Relaxed point defects in Al5S3As3 (P21)

Each is one defect in a periodic cell, named by the atoms that it adds and removes. Nearby atoms may have rearranged, and its site needn't be the most stable one. Unless it was free, the lattice is the bulk crystal's, which may come from another functional.

Ge in place of one As atom (Al30As17GeS18, charge +1), loosely relaxed in r2SCAN+rVV10:
66
Lattice="3.8804 6.37 -6.771 7.675 6.37 6.7245 11.5554 -6.37 -0.0465" pbc="T T T"
Al 7.569 3.139 -5.618
Al 11.698 3.118 -5.617
As 7.587 5.563 -5.633
S 3.825 5.812 -5.625
As 9.636 2.399 -4.557
Al 13.67 0.099 -4.471
S 13.559 2.427 -4.475
S 17.373 2.418 -4.452
Al 9.636 6.206 -4.477
Al 5.61 6.47 -4.543
Al 13.313 3.289 -2.357
S 13.453 5.629 -2.429
S 9.676 -0.748 -2.296
S 13.46 -0.743 -2.323
Al 5.794 3.157 -2.286
Al 9.832 3.239 -2.284
Al 17.293 3.166 -2.279
As 5.783 5.592 -2.283
S 9.68 5.55 -2.288
As 17.322 5.603 -2.328
S 11.279 8.749 -2.291
Al 9.402 9.945 -2.342
Al 13.342 -3.066 -2.195
Al 7.789 -0.056 -1.186
Al 15.323 -0.052 -1.199
Al 3.755 -0.05 -1.153
As 7.837 2.381 -1.219
As 15.27 2.391 -1.187
S 11.609 2.594 -1.193
Al 7.828 6.322 -1.196
Al 15.274 6.316 -1.24
Al 19.305 6.415 -1.187
As 15.177 8.766 -1.247
S 11.584 -3.765 -1.104
As 7.766 8.776 -1.08
As 3.824 2.404 -0.995
Al 8.004 3.187 1.044
S 11.477 5.898 1.023
As 7.822 -0.821 1.141
As 15.32 -0.755 1.131
S 11.562 -0.637 1.062
Al 15.292 3.174 1.13
As 15.259 5.607 1.08
As 19.349 5.616 1.129
Al 19.392 3.19 1.188
As 7.816 5.627 1.156
Al 3.846 3.201 1.399
S 9.931 2.455 2.061
Al 17.333 0.045 2.236
Al 9.842 0.087 2.191
Al 13.289 0.106 2.171
As 17.344 2.464 2.244
Al 17.286 6.339 2.248
Al 13.257 6.492 2.151
Ge 6.17 2.248 2.329
S 13.437 2.418 2.25
Al 9.792 6.543 2.254
S 13.382 8.804 2.251
S 9.69 8.861 2.403
Al 9.501 3.317 4.118
Al 13.401 3.162 4.422
S 9.568 5.617 4.372
As 13.422 5.595 4.409
S 17.361 -0.597 4.473
Al 17.502 3.315 4.519
As 15.458 2.454 5.561

Ge in place of one As atom (Al30As17GeS18, charge +3), relaxed in r2SCAN+rVV10:
66
Lattice="3.8804 6.37 -6.771 7.675 6.37 6.7245 11.5554 -6.37 -0.0465" pbc="T T T"
As 7.579 5.629 -5.705
Al 11.683 3.13 -5.586
Al 7.638 3.185 -5.633
S 3.745 5.844 -5.641
Al 5.561 6.475 -4.634
As 9.638 2.374 -4.492
S 17.287 2.439 -4.503
Al 9.592 6.323 -4.504
Al 13.661 0.183 -4.438
S 13.577 2.535 -4.407
S 13.132 5.98 -2.48
Al 13.267 -3.113 -2.351
S 9.639 -0.811 -2.351
Al 5.928 3.137 -2.395
Al 17.742 3.105 -2.399
Al 13.249 3.673 -2.404
As 17.213 5.524 -2.35
As 5.836 5.6 -2.375
S 13.376 -0.759 -2.327
S 9.658 5.551 -2.344
Al 9.898 3.242 -2.21
Al 9.938 9.659 -2.209
Al 15.058 6.445 -1.389
Al 15.328 -1.048 -1.269
Al 3.769 -0.011 -1.245
Al 7.782 -0.045 -1.234
As 7.88 2.379 -1.152
As 3.822 2.524 -1.175
Ge 15.501 3.681 -1.164
Al 7.839 6.265 -1.169
Al 19.33 6.313 -1.162
S 11.649 -3.795 -1.07
S 11.754 2.704 -1.147
As 8.005 8.699 -1.068
S 11.722 9.091 -1.112
S 11.364 -0.591 1.023
As 15.24 5.489 0.953
S 11.404 5.806 0.956
As 7.719 -0.794 1.087
As 15.25 -0.764 1.117
Al 7.788 3.144 1.141
As 19.363 5.581 1.148
Al 3.782 3.144 1.232
Al 19.434 3.152 1.153
As 7.748 5.573 1.158
Al 15.418 3.091 1.45
Al 13.151 0.039 2.048
Al 13.152 6.464 2.043
Al 9.672 0.251 2.135
S 13.437 2.356 2.233
S 9.708 2.562 2.218
Al 17.316 6.305 2.207
Al 9.755 6.489 2.223
S 13.433 8.767 2.159
Al 17.297 -0.076 2.268
As 17.467 2.346 2.328
As 5.806 2.386 2.318
S 9.735 8.823 2.312
As 13.451 5.614 4.305
S 17.27 -0.793 4.435
Al 13.5 3.173 4.416
Al 9.478 3.375 4.375
S 9.564 5.711 4.371
Al 17.54 3.262 4.597
As 11.456 2.461 5.521
As 15.493 2.379 5.586

Ge in place of one As atom (Al30As17GeS18, charge +2, atomic moments summing to 1.6 μB), relaxed in r2SCAN+rVV10:
66
Lattice="3.8804 6.37 -6.771 7.675 6.37 6.7245 11.5554 -6.37 -0.0465" pbc="T T T"
As 7.603 5.595 -5.682
S 3.788 5.793 -5.692
Al 11.677 3.147 -5.613
Al 7.624 3.159 -5.627
Al 5.58 6.489 -4.664
Al 13.654 0.109 -4.539
As 9.649 2.412 -4.488
S 13.571 2.453 -4.493
Al 9.604 6.342 -4.496
Al 17.452 3.146 -2.517
Al 13.35 -3.083 -2.405
S 13.429 -0.739 -2.394
Al 5.829 3.156 -2.362
Al 13.264 3.35 -2.404
As 5.818 5.617 -2.384
As 17.319 5.579 -2.384
S 13.437 5.656 -2.388
S 9.69 -0.742 -2.3
S 9.699 5.616 -2.314
Al 9.86 3.306 -2.221
Al 9.861 9.685 -2.246
S 11.621 -3.829 -1.274
Al 15.327 -0.189 -1.285
Al 3.755 -0.042 -1.228
Al 7.798 -0.026 -1.198
As 3.787 2.407 -1.236
As 7.839 2.415 -1.16
Ge 15.418 2.438 -1.177
Al 7.825 6.33 -1.196
Al 15.3 6.341 -1.247
Al 19.356 6.324 -1.24
As 7.83 8.769 -1.181
As 15.314 8.775 -1.23
S 11.621 8.971 -1.177
S 11.653 2.597 -1.148
S 11.449 -0.583 1.041
As 7.763 -0.779 1.141
As 15.26 -0.745 1.071
Al 3.762 3.159 1.087
Al 19.352 3.156 1.094
As 7.768 5.593 1.138
As 15.26 5.6 1.071
As 19.322 5.594 1.098
S 11.472 5.784 1.053
Al 7.8 3.154 1.155
Al 15.225 3.175 1.219
S 13.409 -3.929 2.101
Al 13.213 0.11 2.112
Al 13.237 6.502 2.115
Al 17.296 -0.033 2.238
Al 9.756 0.131 2.23
As 17.311 2.405 2.215
Al 17.292 6.344 2.239
Al 9.767 6.482 2.237
S 9.675 8.822 2.234
S 13.41 8.812 2.191
As 5.759 2.416 2.264
S 13.353 2.421 2.257
S 9.662 2.461 2.28
S 17.351 -0.753 4.414
Al 13.468 3.169 4.427
Al 9.449 3.309 4.418
S 9.561 5.641 4.377
As 13.462 5.601 4.381
Al 17.492 3.334 4.504
As 15.5 2.398 5.561

Ge in place of one As atom (Al60As35GeS36, charge -1), relaxed in r2SCAN+rVV10:
132
Lattice="0 12.74 0 11.5554 6.37 -0.0465 0.0859 6.37 -20.2665" pbc="T T T"
As 3.816 11.948 -19.15
As 3.819 18.336 -19.151
S 11.583 18.573 -19.203
S 11.587 24.931 -19.197
Al 3.837 9.506 -19.1
As 7.876 11.956 -19.115
Al 3.834 15.902 -19.122
Al 7.873 15.887 -19.105
As 7.874 18.332 -19.111
Al 7.874 22.247 -19.11
Al 1.816 12.857 -18.072
Al 1.815 19.232 -18.064
S 1.936 8.803 -18.033
Al 5.829 12.709 -17.977
Al 9.875 12.852 -18.015
As 5.848 15.143 -18.006
S 1.968 15.172 -18.007
S 9.733 15.187 -17.977
Al 5.832 19.095 -17.965
Al 9.872 19.22 -18.007
As 5.87 21.528 -17.983
S 9.753 21.554 -18
S 9.684 12.006 -15.888
S 9.665 18.37 -15.877
Al 9.564 22.412 -15.863
Al 2.067 9.512 -15.814
As 1.992 11.967 -15.824
S 5.921 12.012 -15.806
Al 2.032 15.895 -15.818
Al 9.534 16.03 -15.833
As 2.016 18.319 -15.811
S 5.894 18.32 -15.814
Al 6.031 9.669 -15.68
Al 6.03 16.024 -15.735
Al 11.55 12.706 -14.757
As 11.53 15.15 -14.753
Al 11.536 19.066 -14.751
Ge 4.049 8.787 -14.659
S 7.877 9.009 -14.677
Al 4.025 12.678 -14.685
As 4.041 15.124 -14.652
S 7.817 15.357 -14.666
Al 4.035 19.131 -14.683
As 11.542 21.51 -14.744
Al 3.999 9.495 -12.379
As 11.488 11.971 -12.438
S 7.695 12.178 -12.404
Al 11.52 15.885 -12.412
As 11.486 18.327 -12.436
S 7.694 18.552 -12.411
Al 11.506 22.276 -12.413
As 3.991 11.96 -12.327
Al 3.994 15.876 -12.344
As 3.993 18.308 -12.343
Al 9.488 12.859 -11.361
Al 9.488 19.226 -11.364
S 9.638 15.174 -11.276
S 9.639 21.542 -11.278
Al 1.957 6.354 -11.226
As 1.972 8.788 -11.203
S 5.849 8.811 -11.17
Al 1.947 12.717 -11.223
Al 5.974 12.847 -11.233
As 1.962 15.152 -11.225
S 5.859 15.183 -11.202
Al 5.97 19.226 -11.242
Al 9.698 9.532 -9.101
Al 5.647 9.657 -9.062
S 5.787 11.993 -9.093
As 9.677 11.969 -9.09
Al 9.699 15.902 -9.101
Al 5.655 16.037 -9.08
As 9.676 18.34 -9.091
S 5.791 18.368 -9.099
S 2.001 5.617 -9.036
Al 2.151 9.668 -8.955
S 2 11.987 -9.034
Al 2.155 16.044 -8.968
As 7.656 8.775 -7.962
Al 7.65 12.696 -7.977
As 7.652 15.144 -7.97
Al 7.651 19.069 -7.976
Al 0.138 6.343 -7.909
As 0.151 8.779 -7.87
S 3.934 9.026 -7.858
Al 0.137 12.713 -7.911
As 0.157 15.15 -7.877
S 3.942 15.382 -7.892
As 7.608 11.965 -5.662
As 7.607 18.333 -5.663
Al 0.117 3.144 -5.57
As 0.113 5.592 -5.566
S 3.823 5.821 -5.644
Al 0.111 9.515 -5.568
Al 7.629 9.528 -5.632
As 0.113 11.963 -5.567
S 3.822 12.192 -5.645
Al 7.626 15.897 -5.636
Al 5.611 6.486 -4.575
Al 5.611 12.857 -4.576
Al 2.109 6.479 -4.461
S 5.763 8.802 -4.501
As 9.646 8.786 -4.498
Al 9.619 12.719 -4.489
Al 2.108 12.85 -4.461
S 5.76 15.172 -4.504
As 9.642 15.156 -4.498
Al 9.619 19.089 -4.491
S 1.974 8.814 -4.438
S 1.978 15.184 -4.436
Al 1.785 3.292 -2.299
S 1.914 5.628 -2.33
As 5.797 5.6 -2.312
Al 5.821 9.533 -2.319
Al 1.783 9.663 -2.303
S 1.915 11.998 -2.33
As 5.797 11.969 -2.313
S 9.681 11.987 -2.312
Al 5.821 15.901 -2.32
S 9.683 18.358 -2.313
Al 9.835 9.671 -2.233
Al 9.834 16.042 -2.234
Al 3.773 6.324 -1.184
Al 7.817 6.344 -1.175
As 3.775 8.774 -1.198
As 7.838 8.781 -1.153
Al 3.773 12.702 -1.188
Al 7.815 12.715 -1.175
As 3.778 15.147 -1.193
As 7.84 15.15 -1.161
S 0.067 2.629 -1.125
S 0.067 9.002 -1.125

Ge in place of one As atom (Al60As35GeS36, atomic moments summing to 0.5 μB), relaxed in r2SCAN+rVV10:
132
Lattice="0 12.74 0 11.5554 6.37 -0.0465 0.0859 6.37 -20.2665" pbc="T T T"
As 3.806 18.339 -19.151
S 11.565 18.564 -19.197
S 11.564 24.906 -19.191
Al 3.799 9.517 -19.106
As 3.802 11.954 -19.149
As 7.859 11.95 -19.103
Al 3.821 15.904 -19.132
Al 7.864 15.882 -19.111
As 7.858 18.331 -19.104
Al 7.838 22.248 -19.061
S 1.888 8.804 -18.067
Al 1.799 12.868 -18.087
Al 1.794 19.225 -18.081
Al 5.815 12.719 -17.988
Al 9.859 12.847 -18.009
As 5.835 15.15 -18.003
S 1.95 15.177 -18.017
S 9.724 15.183 -17.981
Al 5.813 19.07 -17.954
Al 9.857 19.213 -18.001
S 9.715 21.549 -17.965
As 5.79 8.78 -17.882
Al 2 9.539 -15.881
S 9.671 12.005 -15.874
S 9.658 18.361 -15.872
As 1.983 11.979 -15.833
S 5.916 12.053 -15.783
Al 2.016 15.889 -15.833
Al 9.523 16.023 -15.843
As 1.998 18.311 -15.826
S 5.906 18.315 -15.796
Al 9.569 22.418 -15.837
Al 6.038 16.011 -15.729
Al 6.091 9.766 -15.613
Al 11.545 12.698 -14.754
As 11.523 15.143 -14.764
Ge 3.993 8.735 -14.734
Al 3.998 12.711 -14.685
As 4.028 15.142 -14.655
S 7.821 15.338 -14.66
Al 4.023 19.05 -14.688
Al 11.525 19.061 -14.749
As 11.542 21.503 -14.736
S 7.876 9.016 -14.621
Al 4.118 9.548 -12.376
As 11.498 11.961 -12.441
S 7.709 12.187 -12.416
Al 11.533 15.89 -12.432
As 11.495 18.325 -12.439
S 7.711 18.549 -12.426
Al 11.517 22.266 -12.405
As 4.009 11.981 -12.338
Al 4.004 15.87 -12.339
As 4.004 18.306 -12.339
Al 9.503 12.851 -11.356
Al 9.496 19.219 -11.357
As 2.036 8.783 -11.295
S 9.671 15.165 -11.286
S 9.652 21.535 -11.274
Al 1.963 6.339 -11.232
S 5.917 8.809 -11.192
Al 1.946 12.713 -11.22
Al 6.002 12.863 -11.233
As 1.975 15.147 -11.222
S 5.875 15.19 -11.207
Al 5.996 19.208 -11.245
Al 9.709 9.526 -9.094
Al 5.678 9.666 -9.069
S 5.791 12.001 -9.104
As 9.679 11.963 -9.09
Al 9.708 15.9 -9.107
Al 5.667 16.037 -9.075
As 9.681 18.336 -9.09
S 5.796 18.37 -9.106
S 2.011 5.619 -9.044
Al 2.183 9.667 -8.994
S 2.013 11.98 -9.043
Al 2.167 16.041 -8.96
As 7.666 8.772 -7.96
Al 7.654 12.696 -7.972
As 7.664 15.143 -7.972
Al 7.655 19.066 -7.97
Al 0.142 6.337 -7.912
As 0.176 8.776 -7.901
S 3.955 8.99 -7.909
Al 0.144 12.709 -7.909
As 0.17 15.146 -7.876
S 3.955 15.373 -7.892
S 3.817 5.817 -5.652
As 7.605 11.96 -5.662
S 3.817 12.184 -5.653
As 7.606 18.328 -5.661
Al 0.121 3.141 -5.563
As 0.112 5.59 -5.57
Al 0.124 9.512 -5.573
Al 7.633 9.524 -5.624
As 0.113 11.958 -5.569
Al 7.627 15.892 -5.63
Al 5.605 6.483 -4.584
Al 5.604 12.852 -4.584
Al 2.107 6.476 -4.462
S 5.757 8.799 -4.508
As 9.649 8.778 -4.492
Al 9.617 12.712 -4.487
Al 2.108 12.846 -4.462
S 5.759 15.167 -4.498
As 9.645 15.151 -4.491
Al 9.618 19.08 -4.485
S 1.98 8.812 -4.435
S 1.983 15.182 -4.429
Al 1.777 3.289 -2.294
S 1.906 5.624 -2.329
As 5.792 5.598 -2.316
Al 5.813 9.526 -2.327
Al 1.772 9.661 -2.301
S 1.905 11.996 -2.328
As 5.791 11.962 -2.319
S 9.675 11.988 -2.302
Al 5.812 15.902 -2.318
S 9.679 18.354 -2.301
Al 9.833 9.67 -2.229
Al 9.828 16.039 -2.214
Al 3.767 6.322 -1.194
Al 7.807 6.338 -1.177
As 3.769 8.769 -1.199
As 7.83 8.776 -1.155
Al 3.769 12.694 -1.197
Al 7.802 12.708 -1.177
As 3.776 15.14 -1.184
S 0.062 2.628 -1.113
S 0.064 8.994 -1.111
As 7.815 15.147 -1.123
